Relaxed structures from a DFT study of these cases:
- the reaction O-H* + Hf(MeCp)2Me(OMe) → O-Hf(MeCp)2(OMe)* + CH4 (Hf(MeCp)2Me(OMe) = methoxo(methyl)bis(methylcyclopentadienyl)hafnium) on amorphous HfO2 with 6.7 OH per nm²
- the reaction Hf(MeCp)2Me(OMe) → Hf(MeCp)2(OMe)* + Me* (Hf(MeCp)2Me(OMe) = methoxo(methyl)bis(methylcyclopentadienyl)hafnium) on amorphous HfO2 with 6.7 OH per nm²
- the reaction O-H* + Hf(MeCp)2Me(OMe) → O-Hf(MeCp)2Me* + MeOH (Hf(MeCp)2Me(OMe) = methoxo(methyl)bis(methylcyclopentadienyl)hafnium) on amorphous HfO2 with 6.7 OH per nm²
- methoxo(methyl)bis(methylcyclopentadienyl)hafnium adsorbed on amorphous HfO2 with 6.7 OH per nm²

They can include metastable forms and reference structures, such as a clean host or a free molecule. Learned potentials proposed many of the starting structures, and made any amorphous part.

A slab (C14H34Hf29O64), relaxed in r2SCAN+rVV10 with the first 49 atoms held:
141
Lattice="11.0452 0 0 -0.3012 10.8186 0 0 0 35" pbc="T T F"
H 3.936 6.808 6
O 4.146 7.474 6.655
H 0.503 1.544 7.021
H 2.618 3.776 7.006
O 1.034 0.885 7.479
O 1.971 3.436 7.627
H 6.892 8.544 7.691
O 1.544 9.102 7.87
O 9.528 8.735 8.066
Hf 3.057 7.979 8.209
H 4.377 10.627 8.22
O 2.018 6.307 8.3
O 4.565 9.685 8.312
O 6.901 8.256 8.61
Hf -0.088 9.996 8.558
O 10.165 4.413 8.75
Hf 2.333 1.742 8.914
O 4.261 1.958 8.916
Hf 1.026 4.792 8.981
H 6.879 6.044 8.958
O 9.872 0.572 9.287
O 6.962 5.309 9.578
O 7.57 2.533 9.751
Hf 8.725 8.243 9.782
O 1.72 0.124 9.932
Hf 5.617 9.168 10.042
O 1.548 3.061 10.13
Hf 8.717 4.309 10.109
O 3.958 7.954 10.117
Hf 5.618 2.347 10.356
O 9.403 6.454 10.39
O 10.53 9.066 10.431
O 5.564 0.263 10.567
Hf 8.797 1.012 10.78
O 7.66 9.826 10.836
O 0.983 5.385 10.872
O 5.046 4.194 10.951
O 6.887 7.56 10.973
O 9.74 2.813 11.216
Hf 6.206 5.764 11.69
O 1.466 8.172 11.661
Hf 0.732 10.249 11.7
Hf -0.152 6.857 11.828
Hf 0.517 3.438 11.92
O 7.726 4.499 11.956
O 4.279 2.08 12.061
O 6.846 1.814 12.203
Hf 3.387 7.977 12.179
O 5.192 9.052 12.168
O 9.979 0.155 12.246
O 0.992 1.478 12.342
O 4.176 6.114 12.332
Hf 5.151 0.299 12.633
O 10.294 5.041 12.592
O 2.803 10.175 12.552
Hf 7.379 8.702 12.749
Hf 4.03 4.003 12.771
O 9.402 8.09 12.79
O 2.094 3.877 13.158
O 6.73 6.886 13.47
O 6.681 10.459 13.504
Hf 7.484 3.129 13.603
O 5.775 4.246 13.619
O 0.458 9.901 13.731
O 0.385 6.874 13.918
Hf 10.796 1.063 13.982
O 8.859 1.709 14.189
O -0.065 3.158 14.203
O 3.016 8.109 14.24
O 4.425 0.175 14.529
Hf 10.227 5.15 14.578
Hf 10.156 8.588 14.745
O 8.278 4.703 14.802
O 7.943 8.761 14.837
Hf 2.253 10.083 14.762
H 5.809 4.843 14.961
O 3.203 5.193 15.022
Hf 7.929 0.149 15.143
O 1.574 1.223 15.082
O 6.587 1.882 15.121
Hf 1.859 3.332 15.164
O 3.91 2.861 15.305
Hf 7.412 6.693 15.371
Hf 1.933 6.798 15.374
O 9.636 10.51 15.38
O 9.452 6.835 15.629
O 0.75 5.055 15.811
O 5.893 5.285 15.88
O 0.992 8.613 15.869
Hf 4.939 1.327 16.09
H 10.559 1.937 16.703
H 9.348 3.25 16.66
O 3.149 10.64 16.709
O 6.261 10.7 16.718
Hf 4.172 4.655 16.815
O 6.595 7.668 16.932
H 6.153 9.761 16.968
O 3.01 6.488 17.144
H 8.895 1.647 17.213
C 9.711 2.387 17.224
O 2.359 3.552 17.235
H 5.986 7.163 17.491
H 2.612 10.573 17.503
O 5.029 2.777 17.638
H 1.644 3.928 17.782
H 7.486 3.723 17.959
H 3.194 6.934 17.974
H 1.558 1.3 18.078
H 9.348 6.036 18.165
H 10.064 10.651 18.246
H 5.493 2.815 18.477
O 4.863 5.476 18.541
H 0.721 6.28 18.765
H 7.847 6.616 18.866
C 0.978 1.128 18.975
C 7.835 3.683 18.983
C 10.819 0.377 19.061
H 5.577 5.095 19.058
C 8.776 6.089 19.096
O 0.389 4.288 19.154
Hf 10.178 2.812 19.377
C 0.911 5.532 19.541
H 7.316 1.601 19.615
H 2.869 2.989 19.709
C 8.496 4.735 19.658
H 1.994 5.458 19.692
H 9.341 6.701 19.798
C 7.74 2.566 19.859
C 1.25 1.696 20.238
C 10.327 0.502 20.371
H 0.454 5.875 20.476
C 2.447 2.513 20.595
H 9.422 0.056 20.755
C 8.836 4.252 20.948
H 3.222 1.877 21.034
C 0.173 1.347 21.094
C 8.354 2.926 21.079
H 2.207 3.287 21.325
H 9.361 4.814 21.708
H 8.449 2.299 21.952
H 0.084 1.625 22.135

A slab (C14H34Hf29O64), relaxed in r2SCAN+rVV10 with the first 49 atoms held:
141
Lattice="11.0452 0 0 -0.3012 10.8186 0 0 0 35" pbc="T T F"
H 3.936 6.808 6
O 4.146 7.474 6.655
H 0.503 1.544 7.021
H 2.618 3.776 7.006
O 1.034 0.885 7.479
O 1.971 3.436 7.627
H 6.892 8.544 7.691
O 1.544 9.102 7.87
O 9.528 8.735 8.066
Hf 3.057 7.979 8.209
H 4.377 10.627 8.22
O 2.018 6.307 8.3
O 4.565 9.685 8.312
O 6.901 8.256 8.61
Hf -0.088 9.996 8.558
O 10.165 4.413 8.75
Hf 2.333 1.742 8.914
O 4.261 1.958 8.916
Hf 1.026 4.792 8.981
H 6.879 6.044 8.958
O 9.872 0.572 9.287
O 6.962 5.309 9.578
O 7.57 2.533 9.751
Hf 8.725 8.243 9.782
O 1.72 0.124 9.932
Hf 5.617 9.168 10.042
O 1.548 3.061 10.13
Hf 8.717 4.309 10.109
O 3.958 7.954 10.117
Hf 5.618 2.347 10.356
O 9.403 6.454 10.39
O 10.53 9.066 10.431
O 5.564 0.263 10.567
Hf 8.797 1.012 10.78
O 7.66 9.826 10.836
O 0.983 5.385 10.872
O 5.046 4.194 10.951
O 6.887 7.56 10.973
O 9.74 2.813 11.216
Hf 6.206 5.764 11.69
O 1.466 8.172 11.661
Hf 0.732 10.249 11.7
Hf -0.152 6.857 11.828
Hf 0.517 3.438 11.92
O 7.726 4.499 11.956
O 4.279 2.08 12.061
O 6.846 1.814 12.203
Hf 3.387 7.977 12.179
O 5.192 9.052 12.168
O 9.966 0.176 12.263
O 4.178 6.122 12.345
O 0.995 1.492 12.356
Hf 5.154 0.299 12.63
O 10.293 5.041 12.595
O 2.787 10.19 12.552
Hf 7.384 8.692 12.745
Hf 4.037 3.963 12.82
O 9.41 8.101 12.798
O 2.07 3.981 13.151
O 6.748 6.893 13.476
O 6.7 10.464 13.473
Hf 7.49 3.15 13.587
O 5.81 4.302 13.6
O 0.447 9.916 13.735
O 0.39 6.882 13.919
Hf 10.788 1.071 13.995
O -0.064 3.163 14.231
O 3.005 8.121 14.241
O 8.861 1.745 14.282
O 4.465 0.08 14.533
Hf 10.244 5.163 14.578
O 8.302 4.714 14.802
Hf 10.152 8.612 14.755
O 7.939 8.771 14.847
Hf 2.252 10.085 14.763
O 3.884 2.813 14.906
H 5.806 4.889 14.924
O 6.544 1.889 15.045
Hf 7.888 0.145 15.13
O 1.551 1.235 15.097
Hf 1.874 3.346 15.128
O 3.222 5.24 15.082
Hf 7.446 6.7 15.39
Hf 1.92 6.822 15.375
O 9.613 10.536 15.402
O 9.487 6.85 15.634
O 0.765 5.051 15.831
O 5.893 5.334 15.848
O 0.99 8.639 15.868
Hf 4.859 1.433 15.976
H 9.038 2.643 16.67
O 3.118 10.754 16.701
O 6.226 10.804 16.712
Hf 4.205 4.827 16.858
O 6.739 7.604 17.026
H 6.079 9.896 17.027
O 2.57 3.466 17.142
O 2.996 6.604 17.168
H 1.026 1.097 17.46
O 5.165 2.96 17.454
H 9.593 5.125 17.539
H 2.53 10.801 17.461
C 8.756 3.054 17.631
H 6.152 7.112 17.621
H 6.082 3.045 17.754
H 9.66 0.07 17.86
H 1.898 3.626 17.854
H 3.135 7.108 17.972
C 9.02 4.376 18.07
C 0.594 0.89 18.432
H 0.552 5.9 18.522
C 10.344 0.358 18.642
H 7.615 1.398 18.606
C 7.987 2.412 18.64
O 4.92 5.667 18.554
H 3.002 2.115 19.106
O 0.781 3.916 19.086
H 5.555 5.165 19.073
C 8.443 4.56 19.344
C 0.934 5.298 19.354
Hf 10.302 2.713 19.512
H 1.998 5.521 19.483
C 1.206 1.094 19.699
C 7.822 3.331 19.702
H 7.624 6.495 19.686
C 10.13 0.263 20.032
C 2.598 1.569 19.958
C 8.39 5.839 20.111
H 9.332 6.386 20.061
H 3.258 0.718 20.157
H 0.414 5.581 20.274
H 8.93 10.73 20.517
H 7.307 3.14 20.633
C 0.259 0.719 20.682
H 2.639 2.224 20.83
H 8.144 5.666 21.159
H 0.412 0.768 21.749
C 10.221 3.293 21.68
H 9.905 4.333 21.806
H 0.176 3.201 22.116
H 9.55 2.68 22.291

A slab (C14H34Hf29O64), relaxed in r2SCAN+rVV10 with the first 49 atoms held:
141
Lattice="11.0452 0 0 -0.3012 10.8186 0 0 0 35" pbc="T T F"
H 3.936 6.808 6
O 4.146 7.474 6.655
H 0.503 1.544 7.021
H 2.618 3.776 7.006
O 1.034 0.885 7.479
O 1.971 3.436 7.627
H 6.892 8.544 7.691
O 1.544 9.102 7.87
O 9.528 8.735 8.066
Hf 3.057 7.979 8.209
H 4.377 10.627 8.22
O 2.018 6.307 8.3
O 4.565 9.685 8.312
O 6.901 8.256 8.61
Hf -0.088 9.996 8.558
O 10.165 4.413 8.75
Hf 2.333 1.742 8.914
O 4.261 1.958 8.916
Hf 1.026 4.792 8.981
H 6.879 6.044 8.958
O 9.872 0.572 9.287
O 6.962 5.309 9.578
O 7.57 2.533 9.751
Hf 8.725 8.243 9.782
O 1.72 0.124 9.932
Hf 5.617 9.168 10.042
O 1.548 3.061 10.13
Hf 8.717 4.309 10.109
O 3.958 7.954 10.117
Hf 5.618 2.347 10.356
O 9.403 6.454 10.39
O 10.53 9.066 10.431
O 5.564 0.263 10.567
Hf 8.797 1.012 10.78
O 7.66 9.826 10.836
O 0.983 5.385 10.872
O 5.046 4.194 10.951
O 6.887 7.56 10.973
O 9.74 2.813 11.216
Hf 6.206 5.764 11.69
O 1.466 8.172 11.661
Hf 0.732 10.249 11.7
Hf -0.152 6.857 11.828
Hf 0.517 3.438 11.92
O 7.726 4.499 11.956
O 4.279 2.08 12.061
O 6.846 1.814 12.203
Hf 3.387 7.977 12.179
O 5.192 9.052 12.168
O 9.961 0.161 12.258
O 0.983 1.479 12.344
O 4.176 6.113 12.333
O 2.795 10.171 12.541
Hf 5.154 0.301 12.633
O 10.298 5.037 12.592
Hf 7.381 8.702 12.747
Hf 4.028 4.001 12.775
O 9.405 8.091 12.787
O 2.087 3.876 13.159
O 6.736 6.887 13.47
O 6.686 10.461 13.498
Hf 7.482 3.125 13.612
O 5.776 4.245 13.616
O 0.452 9.905 13.728
O 0.39 6.873 13.917
Hf 10.787 1.061 13.986
O -0.077 3.155 14.233
O 3.012 8.111 14.243
O 8.859 1.72 14.251
O 4.405 0.182 14.512
Hf 10.228 5.16 14.575
Hf 10.158 8.593 14.745
O 8.285 4.701 14.802
O 7.945 8.766 14.836
Hf 2.249 10.081 14.758
H 5.804 4.862 14.936
O 3.202 5.201 15.019
O 1.552 1.223 15.091
O 6.568 1.864 15.106
Hf 7.906 0.136 15.155
Hf 1.86 3.328 15.161
O 3.897 2.856 15.279
Hf 7.418 6.696 15.375
Hf 1.931 6.799 15.383
O 9.635 10.516 15.396
O 9.459 6.843 15.616
O 0.745 5.048 15.819
O 5.886 5.307 15.856
O 0.986 8.618 15.865
Hf 4.925 1.322 16.087
H 9.781 2.892 16.644
O 6.173 10.633 16.648
O 3.131 10.654 16.699
Hf 4.187 4.666 16.805
O 6.614 7.671 16.939
H 6.071 9.694 16.899
O 2.384 3.545 17.227
O 2.99 6.477 17.157
H 9.305 0.4 17.506
C 9.226 2.628 17.534
H 6.04 7.168 17.535
H 2.595 10.615 17.498
H 0.736 0.293 17.616
O 5.109 2.81 17.604
H 1.666 3.92 17.764
H 9.546 5.38 17.816
H 7.772 5.412 17.905
C 8.93 1.306 17.961
H 3.167 6.916 17.992
H 5.902 2.869 18.151
C 8.642 3.539 18.449
C 8.683 5.027 18.38
O 4.882 5.507 18.518
C 0.836 0.441 18.684
H 2.511 1.906 18.84
H 5.512 5.065 19.088
C 8.185 1.391 19.154
C 1.785 1.274 19.336
O 0.401 3.976 19.334
H 8.732 5.47 19.377
C 8.015 2.765 19.457
H 1.178 5.864 19.544
H 9.98 9.952 19.527
Hf 10.533 2.27 19.635
H 7.829 0.557 19.741
C -0.258 10.649 19.692
H 2.335 4.55 19.822
C 1.293 4.86 19.967
H 7.521 3.16 20.333
C 1.565 1.211 20.727
C 0.474 0.324 20.941
H 1.093 4.911 21.043
H 2.914 2.746 21.38
C 9.94 2.803 21.735
H 9.456 3.787 21.726
C 2.388 1.878 21.779
H 0.054 0.072 21.904
H 3.142 1.186 22.164
H 9.243 2.108 22.214
H 10.814 2.881 22.389
H 1.785 2.203 22.627

A slab (C14H34Hf29O64), relaxed in r2SCAN+rVV10 with the first 49 atoms held:
141
Lattice="11.0452 0 0 -0.3012 10.8186 0 0 0 35" pbc="T T F"
H 3.936 6.808 6
O 4.146 7.474 6.655
H 0.503 1.544 7.021
H 2.618 3.776 7.006
O 1.034 0.885 7.479
O 1.971 3.436 7.627
H 6.892 8.544 7.691
O 1.544 9.102 7.87
O 9.528 8.735 8.066
Hf 3.057 7.979 8.209
H 4.377 10.627 8.22
O 2.018 6.307 8.3
O 4.565 9.685 8.312
O 6.901 8.256 8.61
Hf -0.088 9.996 8.558
O 10.165 4.413 8.75
Hf 2.333 1.742 8.914
O 4.261 1.958 8.916
Hf 1.026 4.792 8.981
H 6.879 6.044 8.958
O 9.872 0.572 9.287
O 6.962 5.309 9.578
O 7.57 2.533 9.751
Hf 8.725 8.243 9.782
O 1.72 0.124 9.932
Hf 5.617 9.168 10.042
O 1.548 3.061 10.13
Hf 8.717 4.309 10.109
O 3.958 7.954 10.117
Hf 5.618 2.347 10.356
O 9.403 6.454 10.39
O 10.53 9.066 10.431
O 5.564 0.263 10.567
Hf 8.797 1.012 10.78
O 7.66 9.826 10.836
O 0.983 5.385 10.872
O 5.046 4.194 10.951
O 6.887 7.56 10.973
O 9.74 2.813 11.216
Hf 6.206 5.764 11.69
O 1.466 8.172 11.661
Hf 0.732 10.249 11.7
Hf -0.152 6.857 11.828
Hf 0.517 3.438 11.92
O 7.726 4.499 11.956
O 4.279 2.08 12.061
O 6.846 1.814 12.203
Hf 3.387 7.977 12.179
O 5.192 9.052 12.168
O 9.965 0.163 12.246
O 0.988 1.482 12.342
O 4.179 6.115 12.338
O 2.789 10.161 12.538
Hf 5.194 0.302 12.639
O 10.293 5.042 12.588
Hf 4.036 3.988 12.782
O 9.392 8.094 12.795
Hf 7.369 8.732 12.772
O 2.085 3.91 13.153
O 6.728 6.898 13.473
Hf 7.49 3.114 13.606
O 5.791 4.25 13.605
O 6.684 10.474 13.57
O 0.446 9.894 13.721
O 0.379 6.871 13.922
Hf 10.77 1.053 13.972
O -0.085 3.155 14.206
O 8.849 1.706 14.265
O 3.003 8.119 14.251
O 4.373 0.197 14.489
Hf 10.217 5.155 14.57
Hf 10.132 8.58 14.743
Hf 2.237 10.084 14.735
O 8.279 4.695 14.781
H 5.844 4.775 14.949
O 7.941 8.759 14.874
O 3.207 5.245 15.017
O 1.543 1.24 15.073
O 6.56 1.905 15.14
Hf 1.855 3.321 15.123
O 3.893 2.886 15.192
Hf 7.942 0.155 15.291
Hf 7.39 6.68 15.361
Hf 1.909 6.814 15.377
O 9.663 10.496 15.365
O 9.433 6.82 15.626
O 0.737 5.036 15.818
O 5.927 5.203 15.88
O 0.967 8.615 15.873
Hf 4.895 1.329 16.043
H 9.613 2.855 16.487
O 6.021 10.564 16.588
H 5.855 9.613 16.735
O 3.068 10.7 16.689
H 7.889 3.098 16.83
Hf 4.166 4.688 16.769
O 6.403 7.641 16.826
C 8.804 2.625 17.189
O 2.349 3.584 17.223
O 2.919 6.45 17.184
O 8.624 1.212 17.284
H 0.484 1.747 17.306
H 5.857 7.113 17.429
H 2.438 10.799 17.411
H 1.676 4.196 17.547
O 4.945 2.768 17.625
H 0.419 9.935 17.588
H 9.58 8.787 17.707
H 3.132 6.909 18
H 7.837 8.836 18.023
C 0.46 1.225 18.248
H 9.063 3.058 18.161
C 8.821 9.069 18.443
C 0.305 10.65 18.392
H 4.638 2.669 18.53
O 4.864 5.528 18.489
H 6.146 0.709 18.935
H 5.625 5.138 18.926
H 6.893 3.381 19.041
H 10.867 3.855 19.023
Hf 9.288 0.386 19.052
H 8.958 8.389 19.293
C 0.266 1.805 19.529
C 6.858 0.669 19.743
C 0.213 10.35 19.774
C 0.219 3.265 19.852
C 7.25 3.224 20.059
H 1.228 3.636 20.056
H 6.715 9.305 20.117
H 8.129 3.851 20.223
H 0.257 9.363 20.21
C 7.536 1.778 20.311
C 7.031 10.308 20.355
C 0.316 0.74 20.47
H 10.656 3.47 20.736
H 6.472 3.573 20.747
C 8.442 1.265 21.268
C 8.02 10.673 21.297
H 0.218 0.846 21.54
H 9.098 1.863 21.884
H 8.593 9.997 21.915

A slab (C14H34Hf29O64), relaxed in r2SCAN+rVV10 with the first 49 atoms held:
141
Lattice="11.0452 0 0 -0.3012 10.8186 0 0 0 35" pbc="T T F"
H 3.936 6.808 6
O 4.146 7.474 6.655
H 0.503 1.544 7.021
H 2.618 3.776 7.006
O 1.034 0.885 7.479
O 1.971 3.436 7.627
H 6.892 8.544 7.691
O 1.544 9.102 7.87
O 9.528 8.735 8.066
Hf 3.057 7.979 8.209
H 4.377 10.627 8.22
O 2.018 6.307 8.3
O 4.565 9.685 8.312
O 6.901 8.256 8.61
Hf -0.088 9.996 8.558
O 10.165 4.413 8.75
Hf 2.333 1.742 8.914
O 4.261 1.958 8.916
Hf 1.026 4.792 8.981
H 6.879 6.044 8.958
O 9.872 0.572 9.287
O 6.962 5.309 9.578
O 7.57 2.533 9.751
Hf 8.725 8.243 9.782
O 1.72 0.124 9.932
Hf 5.617 9.168 10.042
O 1.548 3.061 10.13
Hf 8.717 4.309 10.109
O 3.958 7.954 10.117
Hf 5.618 2.347 10.356
O 9.403 6.454 10.39
O 10.53 9.066 10.431
O 5.564 0.263 10.567
Hf 8.797 1.012 10.78
O 7.66 9.826 10.836
O 0.983 5.385 10.872
O 5.046 4.194 10.951
O 6.887 7.56 10.973
O 9.74 2.813 11.216
Hf 6.206 5.764 11.69
O 1.466 8.172 11.661
Hf 0.732 10.249 11.7
Hf -0.152 6.857 11.828
Hf 0.517 3.438 11.92
O 7.726 4.499 11.956
O 4.279 2.08 12.061
O 6.846 1.814 12.203
Hf 3.387 7.977 12.179
O 5.192 9.052 12.168
O 9.96 0.16 12.25
O 0.983 1.479 12.34
O 4.18 6.113 12.339
O 2.789 10.158 12.538
Hf 5.197 0.304 12.644
O 10.293 5.04 12.591
Hf 4.033 3.994 12.77
O 9.395 8.092 12.79
Hf 7.378 8.739 12.763
O 2.089 3.892 13.156
O 6.74 6.893 13.467
Hf 7.469 3.11 13.624
O 5.768 4.245 13.636
O 6.691 10.472 13.563
O 0.448 9.886 13.72
O 0.378 6.864 13.92
Hf 10.771 1.052 13.975
O -0.085 3.156 14.216
O 3.007 8.102 14.243
O 8.851 1.714 14.268
O 4.375 0.185 14.491
Hf 10.202 5.152 14.573
Hf 10.139 8.574 14.741
Hf 2.238 10.076 14.733
O 8.258 4.698 14.783
O 7.955 8.763 14.863
H 5.801 4.824 14.995
O 3.198 5.19 15.043
O 1.544 1.227 15.07
O 6.553 1.882 15.133
Hf 1.85 3.319 15.138
Hf 7.947 0.156 15.287
O 3.876 2.845 15.299
Hf 7.366 6.705 15.347
Hf 1.925 6.789 15.362
O 9.671 10.493 15.365
O 9.41 6.82 15.623
O 0.723 5.051 15.824
O 5.887 5.259 15.92
O 0.97 8.584 15.874
Hf 4.911 1.271 16.082
H 9.629 2.834 16.499
O 6.217 7.792 16.639
O 6.043 10.532 16.585
H 5.91 9.555 16.665
O 3.066 10.648 16.687
Hf 4.159 4.581 16.817
H 7.91 3.095 16.863
H 5.419 7.35 16.946
O 3.048 6.495 17.149
C 8.824 2.607 17.207
O 2.283 3.585 17.241
O 8.628 1.195 17.288
H 0.514 1.682 17.341
H 2.441 10.753 17.414
O 4.954 2.689 17.63
H 1.61 4.198 17.559
H 0.38 9.857 17.553
H 9.495 8.728 17.665
H 2.948 6.903 18.011
H 7.753 8.82 17.992
H 9.097 3.027 18.18
C 0.465 1.134 18.267
C 8.745 9.017 18.407
C 0.273 10.552 18.375
H 5.159 2.862 18.552
O 4.794 5.056 18.671
H 6.137 0.784 18.948
Hf 9.271 0.329 19.045
H 7.055 3.484 19.147
H 10.871 3.752 19.15
H 4.865 5.912 19.093
H 8.87 8.323 19.248
C 0.284 1.684 19.564
C 6.856 0.692 19.745
C 0.17 10.217 19.748
C 0.279 3.134 19.927
H 6.625 9.313 20.046
H 1.307 3.486 20.058
C 7.354 3.221 20.161
H 0.185 9.219 20.158
C 7.578 1.755 20.347
C 6.98 10.294 20.317
H 8.247 3.799 20.407
C 0.304 0.593 20.475
H 6.553 3.565 20.822
H 10.79 3.317 20.861
C 8.46 1.172 21.287
C 7.982 10.586 21.271
H 0.207 0.674 21.547
H 9.138 1.724 21.921
H 8.527 9.868 21.865

A slab (C14H34Hf29O64), relaxed in r2SCAN+rVV10 with the first 49 atoms held:
141
Lattice="11.0452 0 0 -0.3012 10.8186 0 0 0 35" pbc="T T F"
H 3.936 6.808 6
O 4.146 7.474 6.655
H 0.503 1.544 7.021
H 2.618 3.776 7.006
O 1.034 0.885 7.479
O 1.971 3.436 7.627
H 6.892 8.544 7.691
O 1.544 9.102 7.87
O 9.528 8.735 8.066
Hf 3.057 7.979 8.209
H 4.377 10.627 8.22
O 2.018 6.307 8.3
O 4.565 9.685 8.312
O 6.901 8.256 8.61
Hf -0.088 9.996 8.558
O 10.165 4.413 8.75
Hf 2.333 1.742 8.914
O 4.261 1.958 8.916
Hf 1.026 4.792 8.981
H 6.879 6.044 8.958
O 9.872 0.572 9.287
O 6.962 5.309 9.578
O 7.57 2.533 9.751
Hf 8.725 8.243 9.782
O 1.72 0.124 9.932
Hf 5.617 9.168 10.042
O 1.548 3.061 10.13
Hf 8.717 4.309 10.109
O 3.958 7.954 10.117
Hf 5.618 2.347 10.356
O 9.403 6.454 10.39
O 10.53 9.066 10.431
O 5.564 0.263 10.567
Hf 8.797 1.012 10.78
O 7.66 9.826 10.836
O 0.983 5.385 10.872
O 5.046 4.194 10.951
O 6.887 7.56 10.973
O 9.74 2.813 11.216
Hf 6.206 5.764 11.69
O 1.466 8.172 11.661
Hf 0.732 10.249 11.7
Hf -0.152 6.857 11.828
Hf 0.517 3.438 11.92
O 7.726 4.499 11.956
O 4.279 2.08 12.061
O 6.846 1.814 12.203
Hf 3.387 7.977 12.179
O 5.192 9.052 12.168
O 9.963 0.163 12.258
O 0.985 1.482 12.346
O 4.176 6.113 12.337
O 2.793 10.173 12.539
Hf 5.156 0.301 12.63
O 10.298 5.037 12.594
Hf 7.382 8.701 12.747
Hf 4.031 3.993 12.789
O 9.405 8.092 12.789
O 2.083 3.891 13.159
O 6.74 6.889 13.472
O 6.689 10.461 13.496
Hf 7.486 3.13 13.605
O 5.788 4.26 13.611
O 0.451 9.907 13.729
O 0.389 6.877 13.917
Hf 10.789 1.062 13.988
O 8.86 1.722 14.248
O -0.076 3.156 14.239
O 3.009 8.117 14.242
O 4.409 0.174 14.507
Hf 10.232 5.16 14.577
Hf 10.157 8.596 14.746
O 8.291 4.699 14.809
O 7.945 8.767 14.839
Hf 2.25 10.086 14.757
H 5.806 4.872 14.928
O 3.202 5.214 15.023
O 1.556 1.228 15.091
O 6.568 1.871 15.095
Hf 7.904 0.139 15.153
O 3.905 2.863 15.205
Hf 1.862 3.333 15.159
Hf 7.425 6.7 15.379
Hf 1.93 6.806 15.38
O 9.633 10.519 15.398
O 9.466 6.843 15.625
O 0.748 5.052 15.824
O 5.886 5.318 15.849
O 0.981 8.624 15.87
Hf 4.915 1.344 16.063
H 9.587 2.69 16.6
O 6.162 10.657 16.641
O 3.134 10.662 16.69
Hf 4.187 4.692 16.806
H 6.051 9.725 16.909
O 6.644 7.661 16.959
O 3.004 6.509 17.147
O 2.438 3.527 17.208
C 9.102 2.437 17.534
H 2.609 10.61 17.495
H 9.29 0.216 17.615
O 5.131 2.835 17.572
H 6.073 7.162 17.561
H 9.262 5.236 17.678
H 7.499 5.116 17.781
H 0.25 10.679 17.805
H 1.74 3.773 17.852
H 3.163 6.941 17.989
C 8.911 1.128 18.05
H 5.943 2.885 18.092
C 8.438 4.846 18.276
C 8.521 3.365 18.438
H 0.357 5.836 18.373
H 2.377 1.728 18.455
O 4.862 5.52 18.53
C 0.754 0.234 18.801
C 1.742 1.191 19.146
O 0.47 3.906 19.098
H 5.432 5.045 19.138
H 8.451 5.359 19.24
C 8.237 1.24 19.283
C 0.529 5.298 19.31
C 7.999 2.616 19.52
Hf 10.544 2.257 19.565
H 1.523 5.57 19.685
H 7.959 0.423 19.932
H 10.829 5.614 20.046
C -0.201 10.667 19.997
H 10.039 9.952 20.076
H 7.528 3.031 20.399
C 1.693 1.418 20.539
H 2.799 3.244 20.705
C 0.666 0.588 21.061
C 2.58 2.351 21.295
H 3.534 1.869 21.529
H 9.525 3.99 21.515
C 10.036 3.025 21.613
H 0.371 0.535 22.098
H 9.385 2.382 22.212
H 2.129 2.661 22.237
H 10.946 3.199 22.195
